Relaxed structures: Rh(001) on Li2O(110) (antifluorite structure)

The metal film is strained to fit the substrate, and the learned potential PET-MAD placed it. DFT then relaxed the substrate's upper half and the film's two nearest planes, with the rest of the film rigid.

The interface (36 Li, 18 O and 24 Rh atoms), relaxed in r2SCAN+rVV10:
78
Lattice="3.2258 4.5619 0 -6.4515 4.5619 0 0 0 26.8621" pbc="T T F"
Li -4.839 3.53 5.501
Li -1.613 3.53 5.501
Li 1.613 3.53 5.501
Li -4.838 5.588 5.5
Li -1.612 5.588 5.5
Li 1.613 5.588 5.5
O -3.225 4.559 5.582
O 0.001 4.559 5.582
O -3.225 9.121 5.582
Li 0 1.14 7.096
O -1.613 2.279 7.055
Li -3.227 3.417 7.095
Li -0.001 3.417 7.095
Li -3.225 5.702 7.096
Li 0 5.702 7.096
O -4.839 6.841 7.055
O -1.613 6.841 7.055
Li -3.227 7.979 7.095
O 0 0 8.714
Li -1.613 1.141 8.714
Li -4.839 3.421 8.714
Li -1.613 3.421 8.714
Li 1.613 3.421 8.714
O -3.226 4.562 8.714
O 0 4.562 8.714
Li -4.839 5.702 8.714
Li -1.613 5.702 8.714
Li 0.001 1.137 10.319
O -1.604 2.29 10.325
O 1.606 2.274 10.326
Li -3.211 3.425 10.329
Li 0 3.426 10.319
Li -3.24 5.7 10.329
Li 0.003 5.71 10.32
O -1.612 6.844 10.321
Li -3.228 7.977 10.32
Li -1.607 1.153 11.912
Li -4.822 3.435 11.918
Li 1.61 3.411 11.913
Li -1.627 5.693 11.918
Li -1.579 3.474 11.959
O 3.199 4.536 11.953
O -3.224 4.563 11.95
O 0.03 4.591 11.953
Li -4.87 5.653 11.958
O -1.611 6.845 13.447
O -1.57 2.385 13.492
Li -0.013 5.788 13.517
O -4.877 6.744 13.491
Li -3.208 7.903 13.519
Li -0.142 1.143 13.585
Li -3.217 3.397 13.587
Li 0.147 3.424 13.585
Li -3.231 5.732 13.587
Rh -1.225 2.943 15.583
Rh -5.223 6.191 15.585
Rh -1.611 6.845 15.591
Rh 2.706 3.874 15.86
Rh -3.226 4.565 15.859
Rh 0.526 5.257 15.859
Rh -0.764 1.198 17.562
Rh -2.999 2.637 17.579
Rh 0.771 3.373 17.563
Rh -5.098 4.228 17.553
Rh -1.349 4.901 17.551
Rh -3.447 6.494 17.579
Rh 1.079 1.525 19.439
Rh -1.072 3.045 19.439
Rh 2.692 3.806 19.439
Rh -3.222 4.566 19.439
Rh 0.541 5.326 19.439
Rh -1.609 6.847 19.439
Rh -0.803 1.144 21.333
Rh -2.953 2.665 21.333
Rh 0.81 3.425 21.333
Rh -5.104 4.186 21.333
Rh -1.341 4.946 21.333
Rh -3.491 6.467 21.333

The substrate's slab alone (36 Li and 18 O atoms), relaxed in r2SCAN+rVV10:
54
Lattice="3.2258 4.5619 0 -6.4515 4.5619 0 0 0 26.8621" pbc="T T F"
Li -4.839 3.53 5.501
Li -1.613 3.53 5.501
Li 1.613 3.53 5.501
Li -4.838 5.588 5.5
Li -1.612 5.588 5.5
Li 1.613 5.588 5.5
O -3.225 4.559 5.582
O 0.001 4.559 5.582
O -3.225 9.121 5.582
Li 0 1.14 7.096
O -1.613 2.279 7.055
Li -3.227 3.417 7.095
Li -0.001 3.417 7.095
Li -3.225 5.702 7.096
Li 0 5.702 7.096
O -4.839 6.841 7.055
O -1.613 6.841 7.055
Li -3.227 7.979 7.095
O 0 0 8.714
Li -1.613 1.141 8.714
Li -4.839 3.421 8.714
Li -1.613 3.421 8.714
Li 1.613 3.421 8.714
O -3.226 4.562 8.714
O 0 4.562 8.714
Li -4.839 5.702 8.714
Li -1.613 5.702 8.714
Li 0 1.143 10.324
O -1.613 2.281 10.306
O 1.613 2.281 10.306
Li -3.226 3.419 10.324
Li 0 3.419 10.324
Li -3.226 5.705 10.324
Li 0 5.705 10.324
O -1.613 6.843 10.306
Li -3.226 7.981 10.324
Li -4.839 3.426 11.93
Li -1.613 3.426 11.93
Li 1.613 3.426 11.93
Li -4.839 5.699 11.93
Li -1.613 5.699 11.93
Li 1.613 5.699 11.93
O 0 0 11.982
O -3.226 4.562 11.982
O 0 4.562 11.982
O -1.613 2.281 13.448
O 1.613 2.281 13.448
O -1.613 6.843 13.448
Li 0 1.247 13.521
Li -3.226 3.316 13.521
Li 0 3.316 13.521
Li -3.226 5.809 13.521
Li 0 5.809 13.521
Li -3.226 7.878 13.521

The strained film alone (24 Rh atoms), relaxed in r2SCAN+rVV10:
24
Lattice="3.2258 4.5619 0 -6.4515 4.5619 0 0 0 26.8621" pbc="T T F"
Rh 0.586 2.234 15.952
Rh -1.565 3.755 15.952
Rh 2.199 4.515 15.952
Rh -3.715 5.276 15.952
Rh 0.048 6.036 15.952
Rh -2.102 7.556 15.952
Rh -1.299 1.855 17.748
Rh -3.449 3.376 17.748
Rh 0.314 4.136 17.748
Rh -5.6 4.896 17.748
Rh -1.836 5.657 17.748
Rh -3.987 7.177 17.748
Rh 0.583 2.236 19.614
Rh -1.568 3.756 19.614
Rh 2.196 4.517 19.614
Rh -3.718 5.277 19.614
Rh 0.045 6.037 19.614
Rh -2.105 7.558 19.614
Rh -1.299 1.855 21.508
Rh -3.449 3.376 21.508
Rh 0.314 4.136 21.508
Rh -5.6 4.897 21.508
Rh -1.836 5.657 21.508
Rh -3.987 7.178 21.508
